Relaxed surfaces of ZnGa2GeAs4 (P-42c)

Miller indices refer to the conventional cell with roughly a = 5.6 Å, c = 11.3 Å. A slab's termination, or an adsorbate's site, needn't be the most stable one. Unless it was free, the lattice is the bulk crystal's, which may come from another functional.

A (211) slab (40 As, 20 Ga, 10 Ge and 10 Zn atoms), relaxed in r2SCAN+rVV10 with the first 28 atoms held:
80
Lattice="12.601 0 0 5.0417 11.5502 0 0 0 25.9314" pbc="T T F"
As 10.704 11.161 10.946
As 14.47 5.377 10.986
Ga 11.341 1.925 11.275
Zn 7.561 7.7 11.275
As 10.74 4.277 11.582
As 6.946 10.013 11.569
Ge 7.56 0.825 11.89
Ge 3.78 6.6 11.89
As 6.901 3.156 12.209
As 15.736 8.94 12.169
Zn 12.601 5.5 12.504
Ga 8.821 11.275 12.504
As 3.171 2.072 12.834
As 11.979 7.808 12.821
Ga 8.821 4.4 13.119
Ga 5.041 10.175 13.119
As 11.949 0.977 13.446
As 8.183 6.761 13.406
Zn 5.04 3.3 13.734
Ga 13.861 9.075 13.734
As 4.425 5.613 14.029
As 13.26 11.427 14.042
Ge 1.26 2.2 14.349
Ge 10.081 7.975 14.349
As 13.216 4.54 14.629
As 9.422 10.306 14.669
Zn 10.08 1.1 14.964
Ga 6.3 6.875 14.964
As 6.918 0.58 7.022
As 3.042 6.331 7.115
Ge 2.918 4.022 7.649
As 11.821 5.228 7.616
As 8.057 11.008 7.641
Ge 11.807 9.879 7.669
Zn 13.117 3.288 7.975
Ga 9.422 9.135 8.037
As 4.437 9.893 8.201
As 8.151 4.145 8.25
Ga 8.407 1.75 8.519
Ga 4.582 7.54 8.537
Zn 4.983 0.518 8.716
Ga 13.698 6.329 8.759
As 4.459 2.88 9.119
As 13.287 8.734 9.192
Ge 10.133 5.11 9.355
Ge 6.338 10.861 9.368
As 13.225 1.675 9.714
As 9.459 7.472 9.782
Zn 15.311 9.873 9.941
Ga 6.384 4.113 9.99
As 9.484 0.615 10.372
As 5.703 6.447 10.389
Ga 2.504 2.986 10.679
Ga 11.344 8.784 10.72
As 9.532 3.425 15.153
As 5.787 9.243 15.185
Ga 2.541 5.719 15.662
Ga 11.367 11.474 15.665
As 5.754 2.334 15.9
As 14.546 8.106 15.943
Ga 11.308 4.662 16.247
Zn 7.603 10.347 16.351
As 1.968 1.257 16.519
As 10.764 7.106 16.556
Ge 7.743 3.545 16.736
Ge 16.605 9.204 16.788
As 15.86 11.51 17.045
Ga 3.712 2.957 17.058
As 6.904 5.774 17.107
Zn 12.548 8.744 17.124
Ga 12.374 1.713 17.53
Ga 8.545 7.475 17.574
Ga 8.732 0.534 18.047
As 2.871 4.952 17.987
As 11.762 10.799 17.999
Zn 4.822 6.319 18.195
As 11.286 3.611 18.513
As 7.496 9.336 18.606
As 8.904 2.85 18.817
As 5.109 8.617 18.899

A (102) slab (24 As, 12 Ga, 6 Ge and 6 Zn atoms), relaxed in r2SCAN+rVV10 with the first 16 atoms held:
48
Lattice="5.6361 0 0 0 15.9399 0 0 0 23.9432" pbc="T T F"
Ga 2.818 1.992 10.986
As 1.385 3.974 10.967
Ga 2.818 5.976 10.986
As 1.385 7.979 11.005
Ga 2.818 9.961 10.986
As 1.402 11.956 10.955
Ge 2.818 13.946 10.986
As 1.402 15.937 11.017
Zn 0 -0.001 12.979
As 4.251 1.972 12.969
Ge 0 3.984 12.979
As 4.251 5.995 12.988
Zn 0 7.969 12.979
As 4.234 9.93 12.981
Ga 0 11.954 12.979
As 4.234 13.977 12.976
As 1.303 11.966 6.631
As 1.358 3.943 6.704
As 1.227 0.041 6.794
As 1.174 7.975 6.82
Ga 2.457 5.989 7.439
Ga 2.446 10.006 7.421
Ga 2.427 13.923 7.417
Ge 2.468 1.989 7.454
Zn 0.159 11.957 8.838
Zn 0.106 3.99 8.888
As 4.279 2.037 8.998
As 4.287 5.943 8.984
Ge 5.628 7.985 8.978
As 4.287 10.021 8.998
As 4.26 13.882 8.99
Ga 5.626 15.916 8.986
As 1.446 7.958 14.917
As 1.451 15.93 14.924
Ga 2.836 2.03 15.019
As 1.397 4.013 14.995
Ge 2.833 9.963 15.017
As 1.403 11.942 15.002
Ga 2.848 13.909 15.03
Ga 2.899 5.973 15.085
Ge 5.246 0.007 16.447
Ga 5.227 7.942 16.506
Zn 5.21 3.986 16.57
Zn 5.228 11.925 16.565
As 3.994 9.942 17.132
As 4.115 13.989 17.141
As 4.072 1.934 17.154
As 4.061 5.975 17.217

A (212) slab (40 As, 20 Ga, 10 Ge and 10 Zn atoms), relaxed in r2SCAN+rVV10 with the first 32 atoms held:
80
Lattice="12.601 0 0 -2.5208 12.3479 0 0 0 24.3492" pbc="T T F"
As 1.897 1.047 10.477
Ge 6.3 2.572 10.452
As 4.388 4.093 10.459
Ga 8.82 5.659 10.452
As 6.945 7.231 10.456
Ga -1.261 8.746 10.452
As 9.421 10.289 10.466
Ga 1.259 11.833 10.452
Ge -0.001 0 11.602
As 10.702 1.537 11.572
Zn 2.519 3.087 11.602
As 0.658 4.619 11.594
Ga 5.039 6.174 11.602
As 3.134 7.733 11.579
Zn 7.559 9.261 11.602
As 5.69 10.784 11.615
Ga 8.82 0.514 12.753
As 6.945 2.086 12.757
Ga 11.34 3.601 12.753
As 9.421 5.143 12.766
Ga 1.259 6.688 12.753
As -0.624 8.25 12.777
Ge 3.779 9.775 12.753
As 1.867 11.296 12.759
Ga 5.039 1.029 13.903
As 3.134 2.588 13.879
Zn 7.559 4.116 13.903
As 5.69 5.639 13.915
Ge 10.079 7.203 13.903
As 8.181 8.74 13.873
Zn -0.002 10.29 13.903
As -1.863 11.822 13.895
As 2.991 2.763 6.624
As 5.438 5.939 6.735
As 8.006 8.861 6.733
As -1.99 12.014 6.818
Zn 10.08 8.019 7.47
Ge -0.976 10.021 7.471
Zn 4.556 1.453 7.625
Ga 6.96 4.666 7.847
As -0.604 3.234 7.889
As 4.36 9.312 7.907
As 9.44 0.061 8.004
As 1.83 6.246 7.987
Ga 1.292 1.682 8.107
Ga 3.651 4.634 8.113
Ge 6.28 7.871 8.144
Ga 8.732 10.829 8.095
Zn 10.406 1.962 9.17
Zn 2.605 8.233 9.214
Ga 5.204 11.193 9.216
As 5.771 0.447 9.338
Ge 0.113 5.11 9.253
As 10.753 6.628 9.29
As 0.661 9.78 9.271
As 8.314 3.477 9.351
As 9.475 0.042 15.081
Ga 1.288 1.471 15.148
As 11.943 2.989 15.071
Ge 3.879 4.618 15.099
As 1.884 6.078 15.114
Ga 6.324 7.626 15.125
As 4.5 9.32 15.106
Ga 8.86 10.83 15.093
Zn -0.223 5.177 15.83
Ga 2.441 8.296 15.767
Zn 4.848 11.607 15.852
As 8.42 3.394 16.149
As 5.445 0.6 16.319
As 10.594 6.769 16.295
As 0.735 9.845 16.267
Ge 10.35 1.832 16.613
Ga 6.206 2.836 16.815
Ga 8.426 5.677 16.815
Ga -1.481 9.136 16.794
As 1.342 0.529 17.437
As 4.799 4.719 17.429
As 9.768 10.977 17.44
As 6.36 6.689 17.465
Ge 1.104 11.817 17.791

A (110) slab (24 As, 12 Ga, 6 Ge and 6 Zn atoms), relaxed in r2SCAN+rVV10 with the first 16 atoms held:
48
Lattice="7.9706 0 0 0 11.2703 0 0 0 23.9367" pbc="T T F"
As 3.997 1.388 10.955
As 7.959 1.388 10.998
Ga 1.993 2.818 10.977
Ge 5.978 2.818 10.977
As 0.012 7.024 10.998
As 3.973 7.024 10.955
Ge 1.993 8.453 10.977
Ga 5.978 8.453 10.977
Zn 0 0 12.97
Ga 3.985 0 12.97
As 1.971 4.247 12.981
As 6 4.247 12.958
Zn 0 5.635 12.97
Ga 3.985 5.635 12.97
As 1.971 9.882 12.958
As 6 9.882 12.981
As 3.955 1.32 6.666
As 4.016 6.955 6.666
As 0.041 1.238 6.759
As 7.929 6.873 6.759
Ga 5.976 2.431 7.446
Ge 2.011 2.458 7.433
Ga 1.994 8.066 7.446
Ge 5.959 8.094 7.433
Zn 3.967 0.112 8.875
Zn 4.004 5.747 8.875
Ga 7.967 0.01 8.955
As 2.044 4.282 8.962
As 5.947 4.272 9.001
Ga 0.004 5.646 8.955
As 2.023 9.907 9.001
As 5.927 9.917 8.962
As 0.002 1.435 14.916
As 7.969 7.07 14.916
As 3.993 1.399 14.985
Ge 2.011 2.833 15.005
As 3.977 7.034 14.985
Ge 5.96 8.468 15.005
Ga 5.969 2.886 15.064
Ga 2.002 8.521 15.064
Ga 7.906 5.231 16.484
Ga 0.064 10.866 16.484
Zn 4.041 5.232 16.561
Zn 3.93 10.867 16.561
As 1.981 4.056 17.073
As 5.99 9.691 17.073
As 5.992 4.017 17.213
As 1.979 9.652 17.213

A (114) slab (40 As, 20 Ga, 10 Ge and 10 Zn atoms), relaxed in r2SCAN+rVV10 with the first 32 atoms held:
80
Lattice="7.9706 0 0 0 19.5228 0 0 0 24.3457" pbc="T T F"
Ge 1.993 -0.002 10.45
Ga 5.978 -0.002 10.45
As 2.014 2.441 10.474
As 5.956 2.46 10.46
Ga 1.993 9.76 10.45
Ge 5.978 9.76 10.45
As 2.014 12.222 10.46
As 5.956 12.202 10.474
Ga 0 3.252 11.6
Zn 3.985 3.252 11.6
As 0.012 5.698 11.571
As 3.973 5.663 11.596
Ga 0 13.013 11.6
Zn 3.985 13.013 11.6
As 3.997 15.424 11.596
As 7.959 15.46 11.571
Ge 1.993 6.506 12.751
Ga 5.978 6.506 12.751
As 1.971 8.948 12.774
As 6 8.968 12.761
Ga 1.993 16.267 12.751
Ge 5.978 16.267 12.751
As 1.971 18.729 12.761
As 6 18.709 12.774
As 3.997 2.444 13.872
As 7.959 2.409 13.897
Zn 0 9.759 13.901
Ga 3.985 9.759 13.901
As 0.012 12.17 13.897
As 3.973 12.205 13.872
Zn 0 19.521 13.901
Ga 3.985 19.521 13.901
As 4.026 2.673 6.669
As 7.933 2.761 6.717
As 3.945 12.434 6.669
As 0.038 12.522 6.717
Zn 3.978 0.615 7.652
Zn 3.992 10.376 7.652
Ga 0.015 0.783 7.828
Ga 7.955 10.545 7.828
As 2.016 5.797 7.857
As 5.954 15.558 7.857
As 5.987 5.742 7.984
As 1.984 15.503 7.984
Ga 2.084 3.39 8.096
Ge 5.904 3.359 8.118
Ge 2.066 13.12 8.118
Ga 5.886 13.151 8.096
Zn 0.063 6.16 9.158
Ga 3.955 6.252 9.183
Zn 7.908 15.922 9.158
Ga 4.016 16.013 9.183
As 4.002 8.789 9.343
As 7.947 8.758 9.338
As 0.024 18.519 9.338
As 3.969 18.55 9.343
Ge 6.031 3.188 15.099
As 2.067 5.615 15.083
As 5.911 5.658 15.126
Ge 1.939 12.95 15.099
As 2.06 15.419 15.126
As 5.904 15.376 15.083
Ga 1.938 3.09 15.181
Ga 6.033 12.851 15.181
Ga 0.023 6.601 15.783
Ga 7.948 16.362 15.783
Zn 3.952 6.845 15.883
Zn 4.019 16.607 15.883
As 7.816 8.904 16.268
As 4.079 9.179 16.312
As 0.154 18.665 16.268
As 3.892 18.941 16.312
Ga 6.098 0.291 16.768
Ga 1.873 10.052 16.768
As 6.675 2.551 17.421
As 1.296 12.312 17.421
As 1.216 2.556 17.48
As 6.755 12.318 17.48
Ge 1.882 0.1 17.83
Ge 6.089 9.861 17.83

A (312) slab (56 As, 28 Ga, 14 Ge and 14 Zn atoms), relaxed in r2SCAN+rVV10 with the first 48 atoms held:
112
Lattice="13.804 0 0 4.5993 15.2619 0 0 0 24.5862" pbc="T T F"
Ga 2.301 1.388 10.369
Zn 9.203 1.388 10.369
Ge 3.451 5.203 10.369
Ge 10.353 5.203 10.369
Ga 4.601 9.019 10.369
Zn 11.503 9.019 10.369
Ga 5.751 12.834 10.369
Ga 12.653 12.834 10.369
As 4.598 0.663 10.799
As 11.475 0.693 10.78
As 5.762 4.539 10.801
As 12.664 4.517 10.764
As 6.897 8.306 10.819
As 13.774 8.336 10.801
As 14.977 12.131 10.774
As 8.075 12.154 10.811
Ga 5.752 2.429 12.068
Ga 12.654 2.429 12.068
Zn 6.902 6.244 12.068
Ga 13.804 6.244 12.068
Ge 8.052 10.059 12.068
Ge 14.954 10.059 12.068
Zn 9.202 13.875 12.068
Ga 16.104 13.875 12.068
As 1.175 1.748 12.51
As 8.077 1.725 12.473
As 2.297 5.519 12.498
As 9.174 5.549 12.48
As 3.46 9.395 12.5
As 10.362 9.373 12.463
As 4.596 13.162 12.518
As 11.473 13.192 12.5
Zn 2.301 3.469 13.767
Ga 9.203 3.469 13.767
Ga 3.451 7.285 13.767
Ga 10.353 7.285 13.767
Zn 4.601 11.1 13.767
Ga 11.503 11.1 13.767
Ge 5.751 14.916 13.767
Ge 12.653 14.916 13.767
As 4.573 2.787 14.199
As 11.5 2.757 14.218
As 5.775 6.581 14.173
As 12.677 6.604 14.209
As 6.872 10.405 14.179
As 13.799 10.375 14.197
As 8.061 14.229 14.162
As 14.963 14.252 14.199
As 7.148 6.173 7.024
As 13.955 6.258 7.019
As 12.812 2.305 7.127
As 9.409 13.848 7.101
As 16.338 13.896 7.126
As 6.074 2.289 7.182
As 8.211 9.987 7.243
As 15.119 9.999 7.194
Ga 10.934 3.73 7.412
Ga 11.64 6.106 7.383
Ge 13.306 11.401 7.464
Ge 6.396 11.451 7.498
Ga 14.021 13.804 7.493
Zn 7.076 13.89 7.477
Zn 5.053 6.801 7.673
Ga 3.985 2.928 7.858
Zn 13.607 4.268 8.448
Ga 14.681 7.986 8.531
Ge 5.694 0.245 8.615
Ge 12.532 0.405 8.59
Ga 6.926 4.309 8.6
Ga 7.978 7.914 8.595
Ga 9.251 11.875 8.585
Zn 16.092 11.898 8.569
As 4.559 11.068 9.047
As 9.185 3.448 9.122
As 2.117 3.541 9.126
As 3.298 7.312 9.104
As 10.349 7.296 9.096
As 11.531 11.058 9.093
As 5.673 14.968 9.06
As 12.636 14.952 9.115
Ga 4.619 0.767 15.543
Ge 5.65 4.491 15.473
Ge 12.452 4.514 15.514
Zn 13.861 8.317 15.528
Ga 7.882 12.127 15.511
Ga 14.812 12.137 15.543
Zn 11.41 0.77 15.608
Ga 6.81 8.431 15.598
As 14.783 3.878 15.83
As 17.107 11.372 15.837
As 10.259 11.637 15.845
As 7.989 4.002 15.877
As 4.619 15.228 15.942
As 7.001 0 15.981
As 2.425 7.71 15.976
As 9.263 7.695 15.979
Ga 1.583 1.721 16.682
Ga 8.518 1.807 16.72
Ga 2.604 5.421 16.67
Ge 10.784 9.474 16.68
Ga 4.936 12.869 16.675
Zn 11.98 13.009 16.823
Zn 9.644 5.49 16.857
Ge 3.429 9.533 17.544
As 4.454 4.175 17.645
As 3.758 1.745 17.694
As 11.419 4.164 17.74
As 5.987 9.378 17.709
As 12.916 9.4 17.652
As 6.786 11.769 17.708
As 10.646 1.774 17.764
As 13.733 11.748 17.763

A (115) slab (48 As, 24 Ga, 12 Ge and 12 Zn atoms), relaxed in r2SCAN+rVV10 with the first 36 atoms held:
96
Lattice="7.9706 0 0 3.9853 22.8929 0 0 0 25.4903" pbc="T T F"
As 2.014 1.386 10.672
As 5.956 1.406 10.661
Ga 3.985 15.26 10.894
Zn 7.971 15.26 10.894
As 3.973 17.697 11.111
As 7.983 17.66 11.132
Ga 1.993 8.67 11.384
Ge 5.978 8.67 11.384
As 2.014 11.118 11.642
As 5.956 11.098 11.653
Zn 3.985 2.08 11.875
Ga 7.971 2.08 11.875
As 3.973 4.479 12.113
As 7.983 4.516 12.092
Ga 5.978 18.382 12.365
Ge 9.963 18.382 12.365
As 5.956 20.83 12.623
As 9.985 20.81 12.634
Zn 3.985 11.792 12.856
Ga 7.971 11.792 12.856
As 3.997 14.191 13.094
As 7.959 14.228 13.073
Ge 1.993 5.201 13.346
Ga 5.978 5.201 13.346
As 1.971 7.629 13.615
As 6 7.65 13.604
Zn 3.985 21.504 13.837
Ga 7.971 21.504 13.837
As 3.997 1.047 14.054
As 7.959 1.01 14.075
Ge 5.978 14.913 14.327
Ga 9.963 14.913 14.327
As 6 17.341 14.596
As 9.942 17.362 14.585
Ga 3.985 8.323 14.818
Zn 7.971 8.323 14.818
As 4.026 1.992 6.901
As 7.935 2.082 6.959
As 9.913 18.197 7.316
As 6.009 18.099 7.482
Zn 7.968 22.739 7.671
As 3.951 11.694 7.846
Ga 4.033 22.879 7.823
As 8.007 11.746 7.945
Ge 5.18 15.985 7.881
Ga 10.642 16.054 7.896
Ge 5.903 2.516 8.421
Ga 2.089 2.554 8.405
As 2.019 4.981 8.392
As 5.987 4.907 8.508
Zn 4 9.531 8.633
Ga 8.024 18.442 8.82
Zn 3.892 18.555 8.787
Ga 7.947 9.643 8.854
As 4.03 21.017 9.243
As 7.971 20.98 9.179
Ga 5.873 12.142 9.379
Ge 10.051 12.148 9.386
Zn 8.035 5.157 9.733
As 6.009 14.585 9.671
As 9.935 14.561 9.689
Ga 3.956 5.271 9.77
As 7.946 7.741 10.184
As 4.002 7.809 10.172
Ge 6.039 21.849 10.454
Ga 9.933 21.85 10.454
As 7.936 10.713 14.971
As 4.013 10.769 15.119
Ga 1.939 1.519 15.435
Ge 6.03 1.631 15.361
As 2.066 4.071 15.562
As 5.91 4.106 15.613
Ga 3.936 17.9 15.897
Zn 8.009 18.037 15.927
As 4.168 20.332 15.988
As 7.895 20.536 16.087
Ge 9.87 11.386 16.248
Ga 7.991 4.996 16.344
Ga 6.084 11.433 16.419
Zn 3.952 5.219 16.478
As 10.072 13.777 16.514
As 6.018 13.956 16.594
Ga 10.105 21.385 16.652
As 7.822 7.239 17.07
As 4.079 7.496 17.15
Ga 8.136 15.003 17.267
Zn 3.994 15.027 17.38
As 1.206 0.748 17.641
As 6.666 0.707 17.56
Ge 5.882 21.138 17.631
Ga 1.877 8.35 17.668
As 8.722 17.102 18.137
As 3.276 17.127 18.154
As 9.281 10.543 18.512
As 6.78 10.538 18.606
Ge 6.095 8.07 18.702

A (116) slab (56 As, 28 Ga, 14 Ge and 14 Zn atoms), relaxed in r2SCAN+rVV10 with the first 48 atoms held:
112
Lattice="7.9706 0 0 0 26.4347 0 0 0 24.583" pbc="T T F"
Ga 0 1.2 10.368
Zn 3.985 1.2 10.368
Ga 1.993 7.809 10.368
Ge 5.978 7.809 10.368
Zn 0 14.417 10.368
Ga 3.985 14.417 10.368
Ga 1.993 21.026 10.368
Ge 5.978 21.026 10.368
As 0.012 3.614 10.765
As 3.973 3.575 10.784
As 2.014 10.231 10.806
As 5.956 10.21 10.817
As 0.012 16.792 10.784
As 3.973 16.831 10.765
As 1.971 23.449 10.806
As 6 23.427 10.817
Ge 1.993 4.204 12.067
Ga 5.978 4.204 12.067
Ga 0 10.812 12.067
Zn 3.985 10.812 12.067
Ge 1.993 17.421 12.067
Ga 5.978 17.421 12.067
Zn 0 24.03 12.067
Ga 3.985 24.03 12.067
As 3.997 0.009 12.464
As 1.971 6.605 12.516
As 6 6.626 12.505
As 3.997 13.187 12.483
As 7.959 13.226 12.464
As 2.014 19.822 12.516
As 5.956 19.844 12.505
As 7.959 26.405 12.483
Ga 1.993 0.599 13.766
Ge 5.978 0.599 13.766
Zn 0 7.208 13.766
Ga 3.985 7.208 13.766
Ga 1.993 13.816 13.766
Ge 5.978 13.816 13.766
Ga 0 20.425 13.766
Zn 3.985 20.425 13.766
As 2.014 3.021 14.205
As 5.956 3 14.215
As 0.012 9.582 14.182
As 3.973 9.621 14.164
As 1.971 16.239 14.205
As 6 16.217 14.215
As 0.012 22.839 14.164
As 3.973 22.8 14.182
As 2.05 4.371 7.006
As 1.935 17.589 7.006
As 3.954 11.085 7.059
As 0.032 24.303 7.059
As 5.954 4.265 7.161
As 0.028 11.164 7.16
As 6.002 17.482 7.161
As 3.957 24.382 7.16
Ge 6.781 2.111 7.387
Ga 1.318 2.187 7.434
Ge 5.175 15.328 7.387
Ga 2.667 15.405 7.434
Zn 4.013 8.868 7.667
Zn 7.943 22.085 7.667
Ga 7.896 8.962 7.783
Ga 4.06 22.179 7.783
Ga 3.942 4.499 8.522
Zn 0.091 4.575 8.493
Ga 0.043 17.717 8.522
Zn 3.894 17.793 8.493
Ge 2.078 11.411 8.628
Ga 5.87 11.416 8.628
Ge 1.907 24.628 8.628
Ga 6.086 24.634 8.628
As 2.02 0.582 9.116
As 5.949 0.617 9.098
As 4.002 7.031 9.067
As 7.949 7.024 9.081
As 1.965 13.8 9.116
As 6.007 13.834 9.098
As 4.007 20.242 9.081
As 7.954 20.248 9.067
Ge 1.939 10.14 15.473
Ge 2.046 23.358 15.473
Ga 0.048 3.447 15.56
Zn 3.949 3.579 15.598
Ga 6.046 10.153 15.568
Ga 3.937 16.664 15.56
Zn 0.036 16.796 15.598
Ga 5.909 23.37 15.568
As 7.811 5.871 15.816
As 4.145 19.089 15.816
As 4.055 6.068 15.931
As 2.111 12.52 15.867
As 6.011 12.679 15.95
As 7.901 19.285 15.931
As 1.874 25.737 15.867
As 5.945 25.897 15.95
Ga 1.855 6.914 16.568
Ga 2.131 20.131 16.568
Ga 3.822 0.451 16.701
Ga 0.163 13.668 16.701
Zn 7.958 0.489 16.82
Zn 3.998 13.707 16.82
Ge 6.083 6.632 17.438
Ge 5.872 19.849 17.438
As 1.31 9.059 17.611
As 2.675 22.276 17.611
As 3.238 2.489 17.723
As 6.768 9.088 17.679
As 0.748 15.706 17.723
As 5.188 22.305 17.679
As 0.716 2.526 17.751
As 3.27 15.743 17.751

A (214) slab (48 As, 24 Ga, 12 Ge and 12 Zn atoms), relaxed in r2SCAN+rVV10 with the first 40 atoms held:
96
Lattice="12.6026 0 0 5.041 15.1218 0 0 0 24.7733" pbc="T T F"
Ga 8.822 1.261 10.289
Zn 10.082 5.041 10.289
Ge 11.342 8.822 10.289
Zn 12.603 12.602 10.289
As 1.886 3.57 10.727
As 4.429 11.136 10.733
As 3.175 7.334 10.769
As 5.688 14.91 10.786
Ge 12.603 2.101 11.228
Ga 13.863 5.882 11.228
Ga 15.123 9.662 11.228
Ga 16.383 13.443 11.228
As 4.394 0.604 11.698
As 5.676 4.443 11.703
As 6.907 8.18 11.715
As 8.174 11.999 11.697
Ga 3.781 2.942 12.168
Zn 5.041 6.722 12.168
Ge 6.301 10.502 12.168
Zn 7.562 14.283 12.168
As 9.447 5.251 12.606
As 10.736 9.014 12.648
As 11.991 12.817 12.611
As 8.208 1.468 12.664
Ga 6.301 0.001 13.107
Ge 7.562 3.782 13.107
Ga 8.822 7.562 13.107
Ga 10.082 11.343 13.107
As 11.956 2.284 13.577
As 13.237 6.124 13.581
As 14.469 9.86 13.594
As 15.735 13.679 13.575
Zn 10.082 0.842 14.046
Ga 11.342 4.622 14.046
Zn 12.603 8.402 14.046
Ge 13.863 12.183 14.046
As 3.167 3.149 14.543
As 4.406 6.931 14.484
As 5.695 10.695 14.526
As 6.95 14.497 14.49
As 13.279 3.936 6.687
As 12.14 0.079 6.787
As 14.741 7.651 6.81
As 15.78 11.551 6.764
As 5.749 8.506 7.707
As 3.34 1.027 7.777
Ga 11.915 2.316 7.765
Ga 13.166 6.059 7.783
Ga 14.401 9.838 7.799
Ge 15.674 13.662 7.822
As 4.437 4.748 7.856
Zn 2.479 3.293 8.303
Zn 5.015 10.753 8.293
Ge 3.93 7.056 8.431
As 6.85 12.322 8.439
Ga 6.478 14.751 8.422
As 7.04 1.779 8.669
As 9.613 9.38 8.663
As 10.804 13.239 8.786
As 8.051 5.686 9.244
Ge 5.102 0.391 9.335
Ga 6.258 4.026 9.282
Ga 7.568 8.09 9.289
Ga 9.017 11.682 9.337
As 10.719 2.747 9.845
As 11.951 6.5 9.862
As 13.22 10.315 9.851
As 14.481 14.045 9.864
Ga 1.25 1.651 15.007
Ge 2.517 5.446 15.046
Ga 5.061 13.049 14.998
Ga 3.759 9.267 15.087
As 5.517 0.132 15.5
Ga 6.453 6.343 15.526
Zn 7.735 10.028 15.525
As 9.409 11.694 15.501
Zn 5.153 2.452 15.582
As 6.972 3.975 15.555
As 8.362 7.752 15.56
Ga 9.125 3.374 16.44
Ga 11.429 10.832 16.411
Ge 8.558 13.923 16.382
Ga 12.649 14.615 16.387
As 9.488 1.009 16.534
As 10.866 4.946 16.477
As 11.932 8.509 16.474
As 13.34 12.323 16.5
Ge 11.685 0.292 17.298
Zn 12.941 4.085 17.298
Ga 14.17 7.932 17.259
Zn 15.51 11.623 17.324
As 2.212 5.594 17.44
Ge 9.996 7.133 17.381
As 0.894 1.762 17.488
As 3.479 9.329 17.52
As 4.734 13.164 17.486

A (001) slab (16 As, 8 Ga, 4 Ge and 4 Zn atoms), relaxed in r2SCAN+rVV10 with the first 12 atoms held:
32
Lattice="7.9706 0 0 0 7.9706 0 0 0 25.2103" pbc="T T F"
As 3.997 2.014 11.217
As 7.959 1.971 11.217
As 0.012 6 11.217
As 3.973 5.956 11.217
Zn 0 0 12.605
Ga 3.985 0 12.605
Ga 0 3.985 12.605
Zn 3.985 3.985 12.605
As 1.971 0.012 13.994
As 2.014 3.973 13.994
As 5.956 3.997 13.994
As 6 7.959 13.994
Ga 3.985 0 6.362
Zn 0 0 7.877
As 2.714 4.003 8.256
As 5.257 3.967 8.256
As 5.745 0.027 8.365
As 2.226 7.944 8.365
Ga 2.064 2.073 9.756
Ge 5.895 2.074 9.772
Ge 2.076 5.896 9.772
Ga 5.906 5.898 9.756
Ge 2.048 1.967 15.43
Ge 5.923 6.004 15.43
Ga 5.909 1.965 15.465
Ga 2.061 6.006 15.465
As 0.044 1.696 16.942
As 7.926 6.274 16.942
As 3.937 1.698 16.983
Ga 0 3.985 17.025
As 4.034 6.272 16.983
Zn 3.985 3.985 17.189
